Relaxed structures from a DFT study of S on Si's site at the coherent twin boundary on (111) in SiC (F-43m)

They can include metastable forms and reference structures, such as a clean host or a free molecule. Learned potentials proposed many of the starting structures, and made any amorphous part.

A guest at one site (C168SSi167), relaxed in r2SCAN:
336
Lattice="9.2414 -5.3355 0 0 10.671 0 0 0 35.2273" pbc="T T T"
C 4.623 -2.667 1.88
C 7.704 -2.667 1.88
C 0.003 0.001 1.88
C 3.083 0.001 1.88
C 6.164 0.001 1.88
C 1.543 2.669 1.88
C 4.623 2.669 1.88
C 7.704 2.669 1.88
C 0.003 5.336 1.88
C 3.083 5.336 1.88
C 6.164 5.337 1.88
C 1.543 8.004 1.88
Si 6.164 -3.556 2.507
Si 1.543 -0.888 2.507
Si 4.624 -0.888 2.507
Si 7.704 -0.888 2.507
Si 0.003 1.78 2.507
Si 3.084 1.78 2.507
Si 6.164 1.78 2.507
Si 1.543 4.447 2.507
Si 4.624 4.448 2.507
Si 7.704 4.447 2.507
Si 0.003 7.115 2.507
Si 3.083 7.115 2.507
C 6.165 -3.555 4.397
C 1.545 -0.887 4.396
C 4.625 -0.887 4.397
C 7.706 -0.887 4.397
C 0.005 1.781 4.396
C 3.085 1.781 4.397
C 6.166 1.781 4.397
C 1.545 4.448 4.397
C 4.626 4.449 4.397
C 7.706 4.449 4.396
C 0.005 7.116 4.397
C 3.085 7.116 4.397
Si 7.706 -4.444 5.022
Si 3.085 -1.776 5.023
Si 6.166 -1.776 5.023
Si 1.546 0.892 5.022
Si 4.626 0.892 5.023
Si 7.706 0.891 5.023
Si 0.005 3.559 5.023
Si 3.086 3.559 5.023
Si 6.166 3.56 5.023
Si 1.545 6.227 5.023
Si 4.626 6.228 5.023
Si 0.005 8.895 5.022
C 7.707 -4.443 6.912
C 3.087 -1.775 6.912
C 6.167 -1.775 6.913
C 1.547 0.893 6.912
C 4.628 0.894 6.913
C 7.708 0.892 6.913
C 0.007 3.56 6.912
C 3.088 3.56 6.913
C 6.168 3.561 6.912
C 1.546 6.228 6.913
C 4.627 6.229 6.913
C 0.007 8.896 6.912
Si 4.626 -2.663 7.545
Si 7.708 -2.664 7.543
Si 0.007 0.004 7.541
Si 3.089 0.004 7.543
Si 6.168 0.004 7.544
Si 1.548 2.672 7.543
Si 4.63 2.673 7.546
Si 7.708 2.671 7.544
Si 0.007 5.338 7.545
Si 3.088 5.339 7.544
Si 6.168 5.339 7.544
Si 1.548 8.006 7.543
C 4.627 -2.661 9.442
C 7.709 -2.663 9.438
C 0.01 0.005 9.436
C 3.091 0.006 9.438
C 6.17 0.005 9.438
C 1.551 2.674 9.438
C 4.634 2.675 9.443
C 7.711 2.671 9.439
C 0.009 5.336 9.442
C 3.09 5.341 9.438
C 6.169 5.341 9.439
C 1.549 8.007 9.438
Si 7.709 -4.44 10.055
Si 3.085 -1.771 10.066
Si 6.168 -1.773 10.065
Si 1.552 0.895 10.054
Si 4.633 0.895 10.065
Si 7.711 0.891 10.065
Si 0.009 3.557 10.066
Si 3.092 3.564 10.065
Si 6.175 3.565 10.068
Si 1.549 6.227 10.065
Si 4.627 6.231 10.065
Si 0.009 8.896 10.055
C 7.709 -4.44 11.95
C 1.553 0.896 11.946
C 0.009 8.895 11.95
C 3.08 -1.768 11.965
C 6.166 -1.774 11.951
C 4.633 0.897 11.951
C 7.712 0.89 11.952
C 0.009 3.551 11.965
C 3.094 3.563 11.951
C 6.18 3.568 11.969
C 1.548 6.226 11.952
C 4.627 6.233 11.952
Si 1.535 -0.874 12.549
Si 0.011 1.766 12.549
Si 6.162 -3.549 12.578
Si 4.628 -0.879 12.58
Si 7.706 -0.89 12.579
Si 3.097 1.788 12.577
Si 6.176 1.781 12.581
Si 1.553 4.447 12.58
Si 4.63 4.457 12.581
Si 7.725 4.459 12.554
Si 0.008 7.11 12.578
Si 3.083 7.118 12.579
C 6.161 -3.55 14.465
C 4.613 -0.882 14.463
C 7.715 -0.905 14.463
C 1.491 -0.846 14.488
C 0.013 1.714 14.488
C 3.096 1.787 14.463
C 6.179 1.791 14.464
C 1.543 4.435 14.463
C 4.64 4.455 14.464
C 7.761 4.48 14.495
C 0.006 7.11 14.465
C 3.074 7.133 14.463
Si 4.615 -2.658 15.1
Si 7.676 -2.668 15.115
S 0.002 0.001 15.09
Si 3.105 0.032 15.112
Si 6.166 0 15.099
Si 7.72 2.64 15.115
Si 1.58 2.672 15.112
Si 4.637 2.677 15.1
Si 0.006 5.324 15.1
Si 3.083 5.34 15.099
Si 6.147 5.365 15.116
Si 1.528 7.981 15.115
C 9.238 5.333 16.899
C 4.618 -2.667 16.978
C 7.7 -2.666 16.979
C 3.083 0 16.978
C 6.161 -0.001 16.977
C 1.543 2.669 16.978
C 4.623 2.669 16.978
C 7.699 2.663 16.981
C 0 5.332 16.978
C 3.08 5.336 16.977
C 6.156 5.335 16.981
C 1.541 8.001 16.979
Si 6.153 -1.776 17.612
Si 1.569 0.905 17.596
Si 4.627 0.893 17.611
Si 7.7 0.879 17.613
Si 9.239 3.518 17.601
Si -0.001 3.558 17.611
Si 3.087 3.56 17.611
Si 6.156 3.554 17.612
Si 1.539 6.216 17.612
Si 4.612 6.228 17.613
Si 7.667 6.242 17.601
Si 3.082 8.89 17.611
C 6.156 -1.782 19.491
C 9.236 -1.782 19.49
C 1.523 0.879 19.471
C 4.615 0.885 19.49
C 7.695 0.886 19.491
C 3.074 3.554 19.49
C 6.155 3.553 19.491
C 9.235 3.564 19.475
C 1.535 6.222 19.491
C 4.615 6.221 19.491
C 7.705 6.215 19.475
C 3.075 8.889 19.49
Si 9.235 -3.559 20.114
Si 4.616 -0.893 20.121
Si 7.695 -0.893 20.121
Si 3.074 1.774 20.111
Si 6.155 1.774 20.121
Si 9.235 1.774 20.114
Si 1.535 4.443 20.121
Si 4.614 4.443 20.121
Si 7.693 4.441 20.116
Si 3.075 7.11 20.121
Si 6.154 7.11 20.114
Si 1.536 9.776 20.114
C 9.234 -3.563 21.999
C 4.614 -0.895 22.005
C 7.694 -0.894 22.005
C 3.069 1.771 21.998
C 6.153 1.774 22.005
C 9.234 1.777 22
C 1.533 4.442 22.005
C 4.613 4.441 22.005
C 7.695 4.442 22
C 3.073 7.109 22.005
C 6.157 7.107 22
C 1.532 9.777 21.999
Si 7.695 -2.673 22.63
Si 3.073 -0.006 22.629
Si 6.154 -0.005 22.632
Si 9.234 -0.003 22.63
Si 1.532 2.663 22.629
Si 4.612 2.662 22.629
Si 7.693 2.664 22.63
Si 3.073 5.331 22.632
Si 6.154 5.33 22.63
Si 9.234 5.331 22.629
Si 1.533 7.999 22.63
Si 4.615 7.998 22.63
C 7.694 -2.673 24.517
C 3.073 -0.005 24.517
C 6.154 -0.005 24.519
C 9.234 -0.004 24.518
C 1.533 2.663 24.517
C 4.612 2.662 24.517
C 7.694 2.663 24.517
C 3.073 5.331 24.519
C 6.154 5.33 24.517
C 9.234 5.331 24.517
C 1.533 7.999 24.517
C 4.615 7.998 24.518
Si 6.154 -1.783 25.149
Si 9.234 -1.783 25.149
Si 1.533 0.884 25.149
Si 4.613 0.884 25.149
Si 7.694 0.885 25.15
Si 3.073 3.552 25.149
Si 6.153 3.552 25.148
Si 9.234 3.553 25.149
Si 1.533 6.221 25.149
Si 4.614 6.22 25.15
Si 7.694 6.22 25.149
Si 3.074 8.888 25.149
C 6.155 -1.783 27.044
C 9.236 -1.782 27.043
C 1.534 0.885 27.044
C 4.615 0.885 27.044
C 7.695 0.885 27.044
C 3.074 3.553 27.044
C 6.155 3.553 27.043
C 9.236 3.553 27.044
C 1.534 6.221 27.044
C 4.615 6.221 27.044
C 7.695 6.221 27.044
C 3.075 8.888 27.043
Si 7.696 -2.672 27.669
Si 3.075 -0.004 27.669
Si 6.155 -0.004 27.669
Si 9.236 -0.004 27.669
Si 1.535 2.664 27.669
Si 4.615 2.664 27.669
Si 7.696 2.664 27.669
Si 3.075 5.332 27.669
Si 6.156 5.332 27.669
Si 9.236 5.332 27.669
Si 1.535 8 27.669
Si 4.615 7.999 27.669
C 7.698 -2.671 29.558
C 3.077 -0.003 29.558
C 6.157 -0.003 29.558
C 9.238 -0.003 29.558
C 1.537 2.665 29.558
C 4.617 2.665 29.558
C 7.698 2.665 29.558
C 3.077 5.333 29.558
C 6.157 5.333 29.558
C 9.238 5.333 29.558
C 1.537 8.001 29.558
C 4.617 8.001 29.558
Si 9.238 -3.56 30.185
Si 4.617 -0.892 30.185
Si 7.698 -0.892 30.185
Si 3.077 1.776 30.185
Si 6.158 1.776 30.185
Si 9.238 1.776 30.185
Si 1.537 4.444 30.185
Si 4.617 4.444 30.185
Si 7.698 4.444 30.185
Si 3.077 7.111 30.185
Si 6.158 7.111 30.185
Si 1.537 9.779 30.185
C 9.24 -3.559 32.075
C 4.619 -0.891 32.075
C 7.7 -0.891 32.075
C 3.079 1.777 32.075
C 6.159 1.777 32.075
C 9.24 1.777 32.075
C 1.539 4.445 32.075
C 4.619 4.445 32.075
C 7.7 4.445 32.075
C 3.079 7.112 32.075
C 6.159 7.112 32.075
C 1.539 9.78 32.075
Si 6.16 -1.78 32.702
Si 9.24 -1.78 32.702
Si 1.539 0.888 32.701
Si 4.62 0.888 32.702
Si 7.7 0.888 32.701
Si 3.079 3.556 32.702
Si 6.16 3.556 32.702
Si 9.24 3.556 32.701
Si 1.539 6.223 32.702
Si 4.62 6.223 32.701
Si 7.7 6.223 32.701
Si 3.079 8.891 32.702
C 7.702 -4.447 34.591
C 3.081 -1.779 34.591
C 6.161 -1.779 34.591
C 1.541 0.889 34.591
C 4.621 0.889 34.591
C 7.702 0.889 34.591
C 0.001 3.557 34.591
C 3.081 3.557 34.591
C 6.162 3.557 34.591
C 1.541 6.224 34.591
C 4.621 6.225 34.591
C 0.001 8.892 34.591
Si 4.622 -2.668 35.218
Si 7.702 -2.668 35.218
Si 0.001 0 35.218
Si 3.081 0 35.218
Si 6.162 0 35.218
Si 1.541 2.668 35.218
Si 4.622 2.668 35.218
Si 7.702 2.668 35.218
Si 0.001 5.335 35.218
Si 3.081 5.335 35.218
Si 6.162 5.335 35.218
Si 1.541 8.003 35.218

A guest at one site (C168SSi167), relaxed in r2SCAN:
336
Lattice="9.2414 -5.3355 0 0 10.671 0 0 0 35.2273" pbc="T T T"
Si 7.716 -2.644 0.013
Si 3.097 -0.028 0.014
Si 6.16 -0.003 -0.002
Si 9.238 0.012 -0.001
Si 1.524 2.697 0.014
Si 4.607 2.66 -0.001
Si 7.664 2.665 0.011
Si 3.077 5.337 -0.002
Si 6.14 5.305 0.011
Si 1.568 8.005 0.013
Si 4.629 7.994 -0.001
C 0.006 0.004 1.801
C 4.625 -2.667 1.879
C 7.703 -2.664 1.88
C 3.088 0.001 1.882
C 6.164 0.001 1.878
C 1.545 2.674 1.882
C 4.621 2.668 1.879
C 7.701 2.668 1.879
C 0.002 5.34 1.879
C 3.082 5.338 1.878
C 6.161 5.336 1.879
C 1.544 8.003 1.88
Si 6.162 -3.554 2.51
Si 1.577 -0.905 2.5
Si 4.632 -0.891 2.512
Si 7.705 -0.879 2.511
Si 0.005 1.818 2.5
Si 3.087 1.783 2.511
Si 6.157 1.777 2.51
Si 4.617 4.444 2.51
Si 7.675 4.431 2.496
Si 1.544 4.458 2.512
Si 0.003 7.114 2.51
Si 3.091 7.113 2.511
C 6.168 -3.552 4.391
C 1.539 -0.879 4.376
C 4.628 -0.884 4.392
C 7.708 -0.885 4.392
C 0.008 1.773 4.376
C 3.088 1.783 4.392
C 6.169 1.783 4.391
C 1.548 4.451 4.392
C 4.628 4.452 4.391
C 7.72 4.458 4.373
C 0.007 7.119 4.391
C 3.087 7.119 4.392
Si 7.707 -4.44 5.014
Si 3.089 -1.774 5.014
Si 6.168 -1.773 5.02
Si 1.55 0.896 5.015
Si 4.629 0.894 5.02
Si 7.708 0.893 5.02
Si 0.008 3.562 5.014
Si 3.088 3.563 5.02
Si 6.169 3.563 5.011
Si 1.548 6.229 5.02
Si 4.627 6.23 5.02
Si 0.008 8.896 5.014
C 7.711 -4.441 6.9
C 3.086 -1.771 6.9
C 6.169 -1.773 6.905
C 1.548 0.894 6.9
C 4.629 0.895 6.905
C 7.71 0.894 6.905
C 0.008 3.559 6.9
C 3.09 3.563 6.905
C 6.173 3.565 6.898
C 1.548 6.23 6.905
C 4.629 6.231 6.905
C 0.009 8.899 6.9
Si 4.628 -2.661 7.535
Si 7.709 -2.663 7.535
Si 0.008 0.006 7.534
Si 3.088 0.006 7.535
Si 6.169 0.005 7.537
Si 1.549 2.673 7.535
Si 4.631 2.674 7.534
Si 7.711 2.673 7.535
Si 0.008 5.34 7.535
Si 3.089 5.341 7.537
Si 6.17 5.342 7.535
Si 1.548 8.009 7.535
C 4.627 -2.662 9.428
C 7.709 -2.663 9.428
C 0.008 0.005 9.428
C 3.088 0.006 9.428
C 6.169 0.005 9.43
C 1.548 2.673 9.428
C 4.63 2.674 9.428
C 7.709 2.673 9.428
C 0.008 5.34 9.428
C 3.088 5.341 9.43
C 6.169 5.341 9.428
C 1.547 8.009 9.428
Si 7.709 -4.441 10.055
Si 3.087 -1.773 10.055
Si 6.168 -1.774 10.055
Si 1.547 0.894 10.055
Si 4.628 0.895 10.055
Si 7.709 0.894 10.055
Si 0.007 3.561 10.055
Si 3.088 3.562 10.055
Si 6.169 3.562 10.055
Si 1.547 6.23 10.055
Si 4.628 6.23 10.055
Si 0.007 8.898 10.055
C 7.706 -4.443 11.943
C 3.085 -1.775 11.943
C 6.166 -1.775 11.943
C 1.545 0.893 11.943
C 4.626 0.893 11.943
C 7.706 0.893 11.943
C 0.005 3.561 11.943
C 3.086 3.561 11.943
C 6.166 3.561 11.943
C 1.545 6.229 11.943
C 4.626 6.229 11.943
C 0.005 8.896 11.943
Si 6.166 -3.553 12.571
Si 1.545 -0.886 12.571
Si 4.625 -0.886 12.571
Si 7.706 -0.886 12.571
Si 0.005 1.782 12.571
Si 3.085 1.782 12.571
Si 6.166 1.782 12.571
Si 1.545 4.45 12.571
Si 4.626 4.45 12.571
Si 7.706 4.45 12.571
Si 0.005 7.118 12.571
Si 3.085 7.118 12.571
C 6.164 -3.555 14.459
C 1.543 -0.887 14.46
C 4.624 -0.887 14.459
C 7.704 -0.887 14.459
C 0.003 1.781 14.46
C 3.083 1.781 14.459
C 6.164 1.781 14.459
C 1.543 4.449 14.459
C 4.624 4.449 14.459
C 7.704 4.449 14.46
C 0.003 7.117 14.459
C 3.083 7.117 14.459
Si 4.623 -2.665 15.087
Si 7.704 -2.665 15.087
Si 0.003 0.002 15.088
Si 3.083 0.002 15.087
Si 6.164 0.002 15.087
Si 1.543 2.67 15.087
Si 4.623 2.67 15.087
Si 7.704 2.67 15.087
Si 0.003 5.338 15.087
Si 3.083 5.338 15.087
Si 6.164 5.338 15.087
Si 1.543 8.006 15.087
C 4.621 -2.667 16.976
C 7.702 -2.667 16.976
C 0.001 0.001 16.976
C 3.081 0.001 16.976
C 6.162 0.001 16.976
C 1.541 2.669 16.976
C 4.621 2.669 16.976
C 7.702 2.669 16.976
C 0.001 5.337 16.976
C 3.081 5.337 16.976
C 6.162 5.337 16.976
C 1.541 8.004 16.976
Si 7.702 -4.445 17.604
Si 3.081 -1.778 17.604
Si 6.161 -1.778 17.604
Si 1.541 0.89 17.604
Si 4.621 0.89 17.604
Si 7.702 0.89 17.604
Si 0 3.558 17.604
Si 3.081 3.558 17.604
Si 6.161 3.558 17.604
Si 1.541 6.226 17.604
Si 4.621 6.226 17.604
Si 0 8.893 17.604
C 7.7 -4.446 19.492
C 3.079 -1.779 19.492
C 6.16 -1.779 19.492
C 9.24 -1.779 19.492
C 1.539 0.889 19.492
C 4.619 0.889 19.492
C 7.7 0.889 19.492
C 3.079 3.557 19.492
C 6.16 3.557 19.492
C 9.24 3.557 19.492
C 1.539 6.225 19.492
C 4.619 6.225 19.492
Si 9.24 -3.557 20.12
Si 4.619 -0.89 20.12
Si 7.699 -0.89 20.12
Si 3.079 1.778 20.12
Si 6.159 1.778 20.12
Si 9.24 1.778 20.12
Si 1.539 4.446 20.12
Si 4.619 4.446 20.12
Si 7.699 4.446 20.12
Si 3.079 7.114 20.12
Si 6.159 7.114 20.12
Si 1.539 9.781 20.12
C 9.238 -3.559 22.009
C 4.617 -0.891 22.009
C 7.698 -0.891 22.009
C 3.077 1.777 22.009
C 6.158 1.777 22.009
C 9.238 1.777 22.009
C 1.537 4.445 22.009
C 4.617 4.445 22.009
C 7.698 4.445 22.009
C 3.077 7.112 22.009
C 6.158 7.112 22.009
C 1.537 9.78 22.009
Si 7.698 -2.669 22.636
Si 3.077 -0.002 22.636
Si 6.157 -0.002 22.636
Si 9.238 -0.002 22.636
Si 1.536 2.666 22.636
Si 4.617 2.666 22.636
Si 7.697 2.666 22.636
Si 3.077 5.334 22.636
Si 6.157 5.334 22.636
Si 9.238 5.334 22.636
Si 1.537 8.002 22.636
Si 4.617 8.002 22.636
C 7.696 -2.67 24.524
C 3.075 -0.003 24.524
C 6.156 -0.003 24.524
C 9.236 -0.003 24.524
C 1.535 2.665 24.524
C 4.615 2.665 24.524
C 7.696 2.665 24.524
C 3.075 5.333 24.524
C 6.155 5.332 24.524
C 9.236 5.333 24.524
C 1.535 8.001 24.524
C 4.615 8 24.524
Si 6.155 -1.782 25.157
Si 9.236 -1.781 25.157
Si 1.535 0.886 25.157
Si 4.615 0.886 25.157
Si 7.695 0.886 25.157
Si 3.075 3.554 25.157
Si 6.155 3.554 25.158
Si 9.236 3.554 25.157
Si 1.534 6.222 25.157
Si 4.615 6.222 25.157
Si 7.695 6.222 25.156
Si 3.075 8.889 25.157
C 6.153 -1.783 27.05
C 9.234 -1.782 27.052
C 1.533 0.885 27.051
C 4.613 0.885 27.051
C 7.693 0.885 27.05
C 3.073 3.553 27.051
C 6.152 3.552 27.052
C 9.234 3.552 27.05
C 1.533 6.221 27.05
C 4.613 6.221 27.05
C 7.693 6.221 27.05
C 3.074 8.888 27.052
Si 7.693 -2.672 27.676
Si 3.074 -0.004 27.676
Si 6.153 -0.004 27.677
Si 9.234 -0.002 27.678
Si 1.533 2.664 27.676
Si 4.611 2.662 27.679
Si 7.693 2.662 27.676
Si 3.073 5.331 27.677
Si 6.152 5.331 27.676
Si 9.234 5.331 27.673
Si 1.533 7.998 27.676
Si 4.615 7.998 27.678
C 7.693 -2.672 29.565
C 3.073 -0.006 29.566
C 6.153 -0.005 29.564
C 9.233 -0.001 29.568
C 1.531 2.664 29.566
C 4.608 2.661 29.57
C 7.691 2.662 29.564
C 3.072 5.331 29.564
C 6.151 5.33 29.564
C 9.233 5.331 29.562
C 1.533 7.998 29.565
C 4.616 7.996 29.568
Si 9.233 -3.56 30.183
Si 4.615 -0.896 30.192
Si 7.693 -0.891 30.192
Si 3.067 1.771 30.196
Si 6.15 1.772 30.192
Si 9.233 1.779 30.193
Si 1.532 4.445 30.192
Si 4.61 4.44 30.192
Si 7.691 4.44 30.181
Si 3.074 7.108 30.192
Si 6.157 7.107 30.193
Si 1.533 9.776 30.183
C 9.234 -3.559 32.078
C 4.616 -0.897 32.081
C 7.695 -0.89 32.08
C 3.063 1.769 32.098
C 6.149 1.773 32.08
C 9.233 1.785 32.094
C 1.531 4.447 32.081
C 4.61 4.439 32.08
C 7.69 4.44 32.075
C 3.077 7.11 32.08
C 6.163 7.104 32.094
C 1.534 9.777 32.078
Si 6.16 -1.782 32.705
Si 9.235 -1.774 32.704
Si 1.518 0.877 32.679
Si 4.613 0.879 32.707
Si 7.691 0.89 32.706
Si 6.146 3.549 32.703
Si 3.068 3.555 32.707
Si 9.232 3.57 32.674
Si 1.537 6.226 32.705
Si 4.616 6.216 32.706
Si 7.708 6.21 32.674
Si 3.081 8.885 32.704
C 6.17 -1.796 34.591
C 9.238 -1.773 34.593
C 1.481 0.856 34.623
C 4.603 0.882 34.592
C 7.701 0.902 34.592
C 3.065 3.546 34.592
C 6.148 3.55 34.591
C 9.231 3.624 34.616
C 1.529 6.242 34.591
C 4.631 6.219 34.592
C 7.754 6.183 34.616
C 3.083 8.887 34.593
S -0.001 0 35.217
